Relaxed surfaces of NiV2O6 (C2/m)

Miller indices refer to the conventional cell with roughly a = 9.2 Å, b = 3.5 Å, c = 6.5 Å, beta = 111.8°. A slab's termination, or an adsorbate's site, needn't be the most stable one. Unless it was free, the lattice is the bulk crystal's, which may come from another functional.

A (20-1) slab (6 Ni, 36 O and 12 V atoms), relaxed in r2SCAN+rVV10+U:
54
Lattice="3.4366 0 0 0 12.7857 0 0 0 29.0488" pbc="T T F"
O 0 1.109 7.305
O 1.718 7.5 7.306
V 0 0.983 8.869
V 1.718 7.375 8.87
O 1.718 1.574 9.297
O 1.718 5.683 9.271
O 0 7.964 9.296
O 0 12.078 9.269
Ni 0 4.965 10.216
Ni 1.718 11.359 10.214
O 0 1.849 10.941
O 1.718 8.243 10.939
O 1.718 3.918 10.977
O 0 10.312 10.974
V 1.718 2.268 11.339
V 0 8.662 11.338
O 0 6.246 11.666
O 1.718 12.638 11.666
O 1.718 2.171 13.019
O 0 8.566 13.017
V 0 6.074 13.333
V 1.718 12.468 13.334
O 0 0.137 13.735
O 0 4.436 13.658
O 1.718 6.529 13.733
O 1.718 10.83 13.66
Ni 1.718 3.456 14.524
Ni 0 9.849 14.524
O 1.718 0.383 15.315
O 0 6.775 15.314
O 0 2.477 15.39
O 1.718 8.868 15.389
V 0 0.838 15.716
V 1.718 7.23 15.715
O 1.718 4.741 16.03
O 0 11.132 16.031
O 0 0.666 17.383
O 1.718 7.06 17.383
V 1.718 4.644 17.71
V 0 11.035 17.711
O 1.718 2.994 18.072
O 0 5.064 18.108
O 0 9.386 18.075
O 1.718 11.455 18.109
Ni 0 1.947 18.833
Ni 1.718 8.339 18.834
O 1.718 1.229 19.778
O 1.718 5.339 19.752
O 0 7.62 19.78
O 0 11.733 19.752
V 0 5.929 20.18
V 1.718 12.323 20.179
O 0 5.803 21.743
O 1.718 12.198 21.743

A (20-1) slab (10 Ni, 60 O and 20 V atoms), relaxed in r2SCAN+rVV10+U with the first 34 atoms held:
90
Lattice="3.4366 0 0 0 12.7857 0 0 0 37.7854" pbc="T T F"
O 1.718 0.382 15.327
O 0 6.775 15.327
O 0 2.482 15.389
O 1.718 8.875 15.389
V 0 0.844 15.734
V 1.718 7.237 15.734
O 1.718 4.741 16.017
O 0 11.134 16.017
O 0 0.703 17.4
O 1.718 7.096 17.4
V 1.718 4.6 17.683
V 0 10.992 17.683
O 1.718 2.961 18.028
O 0 9.354 18.028
O 0 5.062 18.09
O 1.718 11.455 18.09
Ni 0 1.988 18.893
Ni 1.718 8.381 18.893
O 1.718 5.306 19.696
O 0 11.699 19.696
O 1.718 1.014 19.757
O 0 7.407 19.757
V 0 5.769 20.103
V 1.718 12.162 20.103
O 0 3.273 20.385
O 1.718 9.665 20.385
O 0 5.627 21.769
O 1.718 12.02 21.769
V 0 3.131 22.051
V 1.718 9.524 22.051
O 0 1.493 22.397
O 1.718 7.886 22.397
O 1.718 3.593 22.458
O 0 9.986 22.458
O 0 1.096 7.302
O 1.718 7.486 7.301
V 0 0.974 8.866
V 1.718 7.367 8.865
O 1.718 1.565 9.291
O 1.718 5.677 9.271
O 0 7.958 9.29
O 0 12.069 9.27
Ni 0 4.962 10.219
Ni 1.718 11.356 10.218
O 0 1.845 10.933
O 1.718 8.238 10.932
O 1.718 3.913 10.98
O 0 10.307 10.98
V 1.718 2.262 11.333
V 0 8.656 11.333
O 0 6.244 11.666
O 1.718 12.638 11.666
O 1.718 2.161 13.014
O 0 8.554 13.013
V 0 6.079 13.335
V 1.718 12.472 13.335
O 0 0.137 13.738
O 0 4.438 13.657
O 1.718 6.53 13.737
O 1.718 10.83 13.657
Ni 1.718 3.449 14.51
Ni 0 9.842 14.51
Ni 1.718 0.526 23.276
Ni 0 6.919 23.276
O 0 3.839 24.048
O 1.718 10.231 24.048
O 1.718 5.931 24.128
O 0 12.324 24.128
V 1.718 4.289 24.45
V 0 10.682 24.451
O 1.718 1.815 24.772
O 0 8.207 24.772
O 1.718 4.124 26.119
O 0 10.517 26.119
V 1.718 1.713 26.452
V 0 8.105 26.452
O 1.718 0.062 26.805
O 0 6.454 26.805
O 0 2.131 26.853
O 1.718 8.523 26.853
Ni 1.718 5.405 27.567
Ni 0 11.799 27.567
O 1.718 2.41 28.495
O 0 4.692 28.516
O 0 8.803 28.495
O 1.718 11.085 28.515
V 0 3.002 28.92
V 1.718 9.394 28.92
O 0 2.88 30.484
O 1.718 9.275 30.484
